Relaxed structures: F-43m SiGe(110) on P213 RuSi(110)

3 cells of SiGe(110) on 2 of RuSi(110), with [1-1-2] along [1-10]; the film is strained by −1.8% and −1.8% in the plane and +1.3% along its normal. The learned potential PET-MAD placed the film on the substrate, for up to three pairs of terminations. DFT then relaxed up to 6 Å on each side of the interface, with the rest of the substrate held and the rest of the film rigid, and the same atoms of each slab alone.

The strained slab of F-43m SiGe(110) alone (Ge36H6Si36), relaxed in r2SCAN+rVV10:
78
Lattice="0 6.6485 0 -9.4023 0 0 0 0 38.4" pbc="T T F"
Ge -9.36 1.579 7.543
Ge -3.091 3.795 7.543
Ge -6.225 6.011 7.543
Si -2.202 1.726 8.344
Si -5.336 3.942 8.344
Si -8.47 6.158 8.344
Si -5.621 0.202 9.779
Si -8.756 2.418 9.779
Si -2.487 4.635 9.779
Ge -3.244 0.246 9.867
Ge -6.378 2.462 9.867
Ge -0.11 4.679 9.867
Ge -0.097 1.378 11.816
Ge -3.231 3.595 11.816
Ge -6.365 5.81 11.816
Si -2.466 1.347 11.855
Si -5.6 3.563 11.855
Si -8.734 5.78 11.855
Si -5.608 0.232 13.821
Ge -3.244 0.253 13.821
Si -8.742 2.448 13.821
Ge -6.378 2.469 13.821
Si -2.473 4.664 13.821
Ge -0.11 4.685 13.821
Si -2.473 1.34 15.802
Ge -0.11 1.361 15.803
Si -5.608 3.556 15.802
Ge -3.244 3.577 15.803
Si -8.742 5.772 15.802
Ge -6.378 5.793 15.803
Si -5.608 0.232 17.784
Ge -3.244 0.253 17.784
Si -8.742 2.448 17.784
Ge -6.378 2.469 17.784
Si -2.473 4.664 17.784
Ge -0.11 4.685 17.784
Si -2.473 1.34 19.765
Ge -0.11 1.361 19.765
Si -5.608 3.556 19.765
Ge -3.244 3.577 19.765
Si -8.742 5.772 19.765
Ge -6.378 5.793 19.765
Si -5.608 0.232 21.747
Ge -3.244 0.253 21.747
Si -8.742 2.448 21.747
Ge -6.378 2.469 21.747
Si -2.473 4.664 21.747
Ge -0.11 4.685 21.747
Si -2.473 1.34 23.728
Ge -0.11 1.361 23.728
Si -5.608 3.556 23.728
Ge -3.244 3.577 23.728
Si -8.742 5.772 23.728
Ge -6.378 5.793 23.728
Si -5.606 0.233 25.706
Ge -3.24 0.253 25.704
Si -8.74 2.449 25.706
Ge -6.374 2.469 25.704
Si -2.472 4.665 25.706
Ge -0.105 4.685 25.704
Si -2.472 1.339 27.686
Ge -0.103 1.363 27.684
Si -5.606 3.555 27.686
Ge -3.237 3.579 27.684
Si -8.74 5.771 27.686
Ge -6.372 5.795 27.684
Ge -3.25 0.243 29.643
Ge -6.384 2.459 29.643
Ge -0.116 4.676 29.643
Si -5.605 0.238 29.657
Si -8.739 2.454 29.657
Si -2.47 4.67 29.657
H -9.268 1.71 30.836
H -3 3.926 30.836
H -6.134 6.142 30.836
H -2.718 1.001 30.871
H -5.852 3.217 30.871
H -8.986 5.433 30.871
